Relaxed structures from a DFT study of Bi on As's site at the antiphase boundary on (110) in InAs (F-43m)

They can include metastable forms and reference structures, such as a clean host or a free molecule. Learned potentials proposed many of the starting structures, and made any amorphous part.

A guest at one site (As63BiIn64), relaxed in r2SCAN:
128
Lattice="8.6396 -6.1091 0 8.6396 6.1091 0 0 0 34.6394" pbc="T T T"
In 10.8 -2.761 1.025
In 6.489 -2.746 1.047
As 4.318 -1.238 0.982
As 8.647 -1.223 0.983
As 12.953 -1.223 0.983
In 6.471 3.363 1.047
As 8.642 4.872 0.982
In 10.8 3.345 1.057
In 8.646 -5.82 3.132
In 4.314 0.289 3.132
In 8.626 0.323 3.122
In 12.975 0.323 3.122
As 6.503 -4.285 3.2
As 10.8 -4.284 3.185
As 6.457 1.824 3.2
As 10.8 1.826 3.227
In 10.8 -2.618 5.248
As 4.34 -1.254 5.273
As 8.61 -1.169 5.286
As 12.99 -1.169 5.285
As 8.62 4.854 5.273
In 6.501 -2.761 5.364
In 6.46 3.348 5.364
In 10.8 3.365 5.397
As 6.422 -4.381 7.531
Bi 10.801 -4.442 7.49
As 6.54 1.728 7.531
As 10.801 1.73 7.536
In 4.513 0.018 7.575
In 17.089 0.018 7.574
In 8.672 0.131 7.595
In 12.929 0.131 7.595
As 6.512 -3.295 9.735
In 4.36 -1.722 9.7
In 8.638 -1.666 9.703
In 12.962 -1.667 9.703
As 6.449 2.814 9.735
As 10.8 2.859 9.715
In 8.601 4.387 9.7
As 10.8 -3.187 9.887
As 4.306 -0.328 11.947
In 2.161 1.212 11.919
In 6.457 1.193 11.879
In 10.801 1.21 11.853
In 15.145 1.193 11.879
As 8.656 5.781 11.947
As 8.629 -0.292 11.959
As 12.973 -0.292 11.958
As 6.489 -3.342 14.017
As 6.472 2.767 14.017
As 10.801 2.753 14.017
As 10.801 -3.343 14.061
In 4.318 -1.832 14.105
In 8.645 -1.815 14.109
In 12.957 -1.815 14.109
In 8.644 4.277 14.105
As 4.321 -0.294 16.25
In 2.161 1.232 16.208
In 6.476 1.238 16.178
In 10.8 1.233 16.183
In 15.125 1.238 16.179
As 8.641 5.815 16.25
As 8.638 -0.285 16.256
As 12.963 -0.285 16.256
As 6.482 -3.343 18.339
As 6.479 2.766 18.339
As 10.8 2.768 18.338
As 10.8 -3.339 18.355
In 4.322 -1.819 18.41
In 8.639 -1.816 18.413
In 12.961 -1.816 18.413
In 8.639 4.29 18.41
In 2.16 1.233 20.493
In 6.479 1.234 20.484
In 10.8 1.236 20.483
In 15.121 1.234 20.484
As 4.32 -0.29 20.572
As 8.64 -0.287 20.573
As 12.96 -0.287 20.573
As 8.64 5.819 20.572
As 6.481 -3.36 22.637
As 10.8 -3.359 22.643
As 6.479 2.749 22.637
As 10.8 2.75 22.638
In 4.321 -1.845 22.723
In 8.64 -1.843 22.724
In 12.96 -1.843 22.724
In 8.639 4.264 22.723
As 4.32 -0.194 24.85
As 8.639 -0.192 24.849
As 12.96 -0.192 24.849
As 8.64 5.915 24.849
In 2.16 1.381 24.9
In 6.479 1.383 24.898
In 10.8 1.383 24.898
In 15.12 1.383 24.898
In 6.481 -2.903 26.974
In 10.799 -2.902 26.972
As 4.32 -1.328 27.024
As 8.64 -1.326 27.024
As 12.959 -1.326 27.024
In 6.479 3.206 26.974
In 10.799 3.206 26.975
As 8.639 4.781 27.024
In 8.639 -5.786 29.149
In 4.32 0.323 29.15
In 8.639 0.325 29.149
In 12.96 0.325 29.149
As 6.48 -4.27 29.234
As 10.799 -4.271 29.23
As 6.479 1.84 29.234
As 10.799 1.84 29.237
As 4.321 -1.233 31.301
As 8.639 -1.23 31.301
As 12.96 -1.23 31.301
As 8.638 4.876 31.301
In 6.481 -2.756 31.388
In 10.799 -2.752 31.377
In 6.478 3.353 31.388
In 10.799 3.356 31.389
In 8.639 -5.815 33.463
As 6.482 -4.286 33.535
As 10.8 -4.291 33.515
In 4.321 0.294 33.463
In 8.64 0.3 33.461
In 12.959 0.3 33.461
As 6.478 1.823 33.535
As 10.8 1.823 33.534

A guest at one site (As63BiIn64), relaxed in r2SCAN:
128
Lattice="8.6396 -6.1091 0 8.6396 6.1091 0 0 0 34.6394" pbc="T T T"
As 8.64 -1.246 0.929
As 4.343 -1.237 0.961
As 12.937 -1.237 0.961
In 6.464 3.369 1.044
In 10.816 3.369 1.044
As 8.64 4.875 0.99
In 6.483 -2.776 1.057
In 10.797 -2.776 1.057
In 8.64 0.396 2.98
In 8.64 -5.819 3.146
In 4.34 0.259 3.123
In 12.94 0.259 3.122
As 6.453 -4.328 3.209
As 10.827 -4.328 3.208
As 6.456 1.852 3.207
As 10.824 1.852 3.207
As 4.28 -1.22 5.313
Bi 8.641 -1.208 5.316
As 13 -1.221 5.312
As 8.641 4.897 5.31
In 6.337 -2.856 5.411
In 10.944 -2.857 5.412
In 6.506 3.368 5.399
In 10.775 3.368 5.399
In 8.64 -5.985 7.588
As 6.45 -4.446 7.57
As 10.831 -4.447 7.57
In 4.361 0.107 7.604
In 12.92 0.106 7.604
As 6.47 1.759 7.573
As 10.81 1.759 7.573
In 8.64 0.25 7.752
As 6.489 -3.278 9.727
As 10.792 -3.278 9.727
In 4.354 -1.68 9.702
In 8.64 -1.688 9.711
In 12.927 -1.68 9.701
In 8.64 4.439 9.69
As 6.461 2.886 9.751
As 10.82 2.887 9.751
In 2.159 1.202 11.867
In 6.486 1.217 11.866
In 10.795 1.217 11.866
In 15.122 1.202 11.867
As 4.329 -0.3 11.952
As 8.641 -0.31 11.969
As 12.952 -0.3 11.952
As 8.641 5.798 11.954
As 6.482 -3.343 14.015
As 10.799 -3.343 14.015
As 6.48 2.77 14.019
As 10.801 2.769 14.019
In 4.323 -1.819 14.104
In 8.641 -1.818 14.121
In 12.958 -1.819 14.104
In 8.641 4.289 14.11
As 4.321 -0.286 16.249
As 12.96 -0.286 16.249
In 2.162 1.239 16.177
In 6.48 1.24 16.179
In 10.801 1.24 16.179
In 15.119 1.239 16.177
As 8.64 -0.283 16.261
As 8.64 5.826 16.251
As 6.48 -3.34 18.335
As 10.8 -3.34 18.335
As 6.48 2.771 18.336
As 10.8 2.771 18.336
In 4.321 -1.815 18.408
In 8.64 -1.816 18.414
In 12.96 -1.815 18.408
In 8.64 4.295 18.408
In 2.161 1.236 20.479
In 6.48 1.237 20.48
In 10.8 1.237 20.48
In 15.12 1.236 20.479
As 4.321 -0.286 20.568
As 8.64 -0.285 20.571
As 12.96 -0.286 20.568
As 8.64 5.823 20.568
As 6.48 -3.359 22.633
As 10.8 -3.359 22.633
As 6.48 2.752 22.633
As 10.8 2.752 22.633
In 4.321 -1.843 22.718
In 8.64 -1.844 22.718
In 12.959 -1.843 22.718
In 8.64 4.266 22.719
As 4.321 -0.193 24.844
As 8.64 -0.193 24.84
As 12.959 -0.193 24.844
As 8.64 5.916 24.845
In 2.161 1.383 24.894
In 6.481 1.383 24.893
In 10.8 1.383 24.893
In 15.12 1.383 24.894
In 6.48 -2.904 26.97
In 10.8 -2.904 26.97
As 4.321 -1.328 27.018
As 8.64 -1.327 27.012
As 12.96 -1.328 27.017
In 6.48 3.206 26.969
In 10.8 3.206 26.969
As 8.64 4.782 27.019
In 8.64 -5.785 29.145
In 4.322 0.321 29.144
In 8.64 0.326 29.131
In 12.958 0.321 29.144
As 6.478 -4.273 29.23
As 10.802 -4.273 29.23
As 6.48 1.84 29.23
As 10.801 1.84 29.229
As 4.323 -1.234 31.296
As 8.64 -1.241 31.269
As 12.957 -1.234 31.296
As 8.64 4.876 31.295
In 6.48 -2.761 31.386
In 10.801 -2.762 31.386
In 6.48 3.355 31.383
In 10.8 3.355 31.383
In 8.64 0.29 33.42
In 8.64 -5.824 33.462
As 6.482 -4.297 33.531
As 10.798 -4.297 33.531
In 4.33 0.305 33.451
In 12.95 0.305 33.451
As 6.488 1.827 33.529
As 10.792 1.827 33.529

A guest at one site (As63BiIn64), relaxed in r2SCAN:
128
Lattice="8.6396 -6.1091 0 8.6396 6.1091 0 0 0 34.6394" pbc="T T T"
In 10.8 -2.676 0.935
In 6.506 -2.805 1.043
As 4.347 -1.29 0.961
As 8.616 -1.205 0.973
As 12.985 -1.206 0.973
In 6.455 3.304 1.043
As 8.613 4.819 0.961
In 10.8 3.332 1.066
In 8.489 -5.946 3.147
In 4.471 0.162 3.146
As 6.443 -4.294 3.24
In 8.663 0.291 3.152
In 12.937 0.291 3.152
As 6.517 1.815 3.24
As 10.8 1.824 3.242
Bi 10.8 -4.307 3.268
As 8.61 -1.179 5.345
As 12.99 -1.179 5.345
In 6.503 -2.777 5.433
As 4.35 -1.264 5.351
In 6.457 3.332 5.433
In 10.8 3.364 5.408
As 8.611 4.845 5.351
In 10.8 -2.618 5.566
In 8.653 -5.967 7.597
As 6.499 -4.392 7.577
As 10.8 -4.362 7.591
In 4.308 0.142 7.597
In 8.628 0.163 7.614
In 12.972 0.163 7.614
As 6.462 1.717 7.577
As 10.8 1.725 7.55
As 6.488 -3.236 9.738
In 4.313 -1.675 9.679
In 8.651 -1.665 9.691
In 12.949 -1.665 9.691
As 6.472 2.873 9.737
As 10.8 2.852 9.73
In 8.648 4.435 9.679
As 10.8 -3.252 9.774
As 4.322 -0.307 11.942
As 8.638 -0.296 11.95
As 12.963 -0.296 11.95
In 2.161 1.206 11.887
In 6.476 1.218 11.86
In 10.8 1.213 11.865
In 15.124 1.218 11.86
As 8.639 5.803 11.943
As 6.482 -3.339 14.014
As 10.8 -3.335 14.024
As 6.478 2.77 14.014
As 10.8 2.774 14.012
In 4.323 -1.816 14.099
In 8.639 -1.813 14.102
In 12.961 -1.813 14.102
In 8.638 4.293 14.099
As 4.32 -0.283 16.245
As 8.64 -0.28 16.246
As 12.96 -0.28 16.246
In 2.161 1.242 16.18
In 6.479 1.242 16.174
In 10.8 1.244 16.172
In 15.121 1.242 16.174
As 8.64 5.826 16.244
As 6.481 -3.336 18.331
As 10.8 -3.335 18.334
As 6.48 2.773 18.331
As 10.8 2.773 18.33
In 4.321 -1.813 18.402
In 8.64 -1.811 18.403
In 12.96 -1.811 18.403
In 8.64 4.296 18.402
In 2.161 1.237 20.474
In 6.48 1.238 20.474
In 10.8 1.238 20.474
In 15.121 1.238 20.474
As 4.321 -0.285 20.563
As 8.64 -0.284 20.564
As 12.96 -0.284 20.564
As 8.64 5.824 20.563
As 6.481 -3.358 22.628
As 10.8 -3.358 22.626
As 6.48 2.751 22.628
As 10.8 2.751 22.628
In 4.321 -1.844 22.713
In 8.641 -1.843 22.713
In 12.96 -1.843 22.713
In 8.64 4.265 22.713
As 4.321 -0.196 24.84
As 8.64 -0.194 24.839
As 12.961 -0.194 24.839
As 8.64 5.913 24.84
In 2.161 1.38 24.882
In 6.48 1.381 24.887
In 10.8 1.382 24.888
In 15.121 1.381 24.887
In 6.483 -2.908 26.964
In 10.801 -2.903 26.952
As 4.322 -1.332 27.013
As 8.64 -1.329 27.012
As 12.961 -1.329 27.012
In 6.479 3.201 26.964
In 10.801 3.203 26.965
As 8.639 4.777 27.013
In 8.64 -5.795 29.142
In 4.321 0.314 29.142
In 8.64 0.32 29.139
In 12.961 0.32 29.139
As 6.483 -4.275 29.225
As 10.801 -4.28 29.205
As 6.478 1.834 29.225
As 10.801 1.833 29.224
As 4.318 -1.247 31.292
As 8.647 -1.232 31.291
As 12.954 -1.232 31.292
As 8.643 4.862 31.292
In 6.49 -2.753 31.374
In 10.8 -2.768 31.353
In 10.8 3.337 31.383
In 6.471 3.356 31.374
In 8.626 0.307 33.449
In 12.975 0.307 33.449
In 8.646 -5.835 33.459
As 6.504 -4.299 33.509
As 10.8 -4.3 33.494
In 4.315 0.274 33.458
As 6.457 1.811 33.509
As 10.8 1.813 33.535

A guest at one site (As63BiIn64), relaxed in r2SCAN:
128
Lattice="8.6396 -6.1091 0 8.6396 6.1091 0 0 0 34.6394" pbc="T T T"
As 4.282 -1.242 1.003
Bi 8.641 -1.24 0.99
As 12.999 -1.242 1.003
As 8.641 4.878 1.006
In 6.335 -2.887 1.085
In 10.946 -2.888 1.085
In 6.506 3.341 1.076
In 10.775 3.341 1.077
In 8.64 -5.826 3.166
In 4.345 0.252 3.184
In 12.935 0.252 3.184
As 6.453 -4.34 3.284
As 10.827 -4.341 3.285
In 8.64 0.393 3.306
As 6.452 1.855 3.276
As 10.827 1.854 3.276
As 8.64 4.888 5.331
In 6.487 -2.752 5.42
In 10.794 -2.751 5.42
As 4.347 -1.221 5.357
As 8.64 -1.223 5.378
As 12.935 -1.222 5.357
In 6.463 3.393 5.433
In 10.818 3.394 5.433
In 8.64 -5.971 7.598
As 6.483 -4.393 7.554
As 10.797 -4.393 7.553
In 8.64 0.148 7.634
In 4.331 0.159 7.609
In 12.949 0.158 7.609
As 6.486 1.734 7.557
As 10.794 1.735 7.556
As 6.48 -3.253 9.726
As 10.8 -3.253 9.726
In 4.323 -1.672 9.679
In 8.64 -1.677 9.7
In 12.957 -1.672 9.679
As 6.479 2.864 9.733
As 10.801 2.864 9.733
In 8.64 4.437 9.683
As 4.322 -0.305 11.941
As 12.959 -0.305 11.941
In 2.162 1.211 11.856
In 6.48 1.212 11.857
In 10.801 1.212 11.857
In 15.118 1.211 11.856
As 8.64 5.807 11.941
As 8.64 -0.303 11.953
As 6.48 -3.341 14.006
As 10.8 -3.341 14.006
As 6.48 2.77 14.007
As 10.8 2.77 14.007
In 4.321 -1.817 14.096
In 8.64 -1.819 14.102
In 12.959 -1.817 14.096
In 8.64 4.292 14.095
As 4.321 -0.283 16.24
As 8.64 -0.282 16.243
As 12.959 -0.284 16.239
In 2.161 1.24 16.167
In 6.48 1.241 16.168
In 10.8 1.241 16.167
In 15.119 1.24 16.167
As 8.64 5.826 16.239
As 6.48 -3.339 18.325
As 10.8 -3.339 18.325
As 6.48 2.772 18.325
As 10.8 2.772 18.325
In 4.321 -1.814 18.397
In 8.64 -1.814 18.397
In 12.959 -1.814 18.397
In 8.64 4.296 18.397
In 2.161 1.237 20.469
In 6.48 1.239 20.469
In 10.8 1.239 20.469
In 15.119 1.237 20.469
As 4.321 -0.285 20.558
As 8.64 -0.284 20.555
As 12.959 -0.285 20.557
As 8.64 5.824 20.558
As 6.48 -3.359 22.623
As 10.8 -3.359 22.623
As 6.48 2.753 22.622
As 10.8 2.753 22.622
In 4.321 -1.842 22.707
In 8.64 -1.844 22.7
In 12.959 -1.842 22.707
In 8.64 4.268 22.709
As 4.322 -0.194 24.834
As 8.64 -0.192 24.819
As 12.958 -0.194 24.834
As 8.64 5.918 24.835
In 2.162 1.383 24.885
In 6.48 1.384 24.881
In 10.8 1.384 24.881
In 15.118 1.383 24.885
In 6.48 -2.906 26.964
In 10.801 -2.906 26.964
As 4.322 -1.326 27.01
As 8.64 -1.328 26.988
As 12.958 -1.326 27.01
In 6.479 3.207 26.958
In 10.801 3.207 26.958
As 8.64 4.78 27.007
In 8.64 -5.798 29.139
In 4.331 0.332 29.13
In 8.64 0.321 29.101
In 12.95 0.332 29.13
As 6.483 -4.28 29.223
As 10.798 -4.28 29.223
As 6.487 1.848 29.222
As 10.793 1.848 29.222
As 8.64 -1.245 31.238
As 4.346 -1.237 31.272
As 12.935 -1.237 31.272
As 8.64 4.876 31.3
In 6.485 -2.776 31.385
In 10.796 -2.776 31.385
In 6.463 3.374 31.372
In 10.818 3.374 31.372
In 8.64 0.394 33.305
In 4.343 0.255 33.449
In 12.937 0.255 33.449
In 8.64 -5.826 33.474
As 6.453 -4.335 33.519
As 10.827 -4.335 33.519
As 6.457 1.852 33.519
As 10.824 1.852 33.519
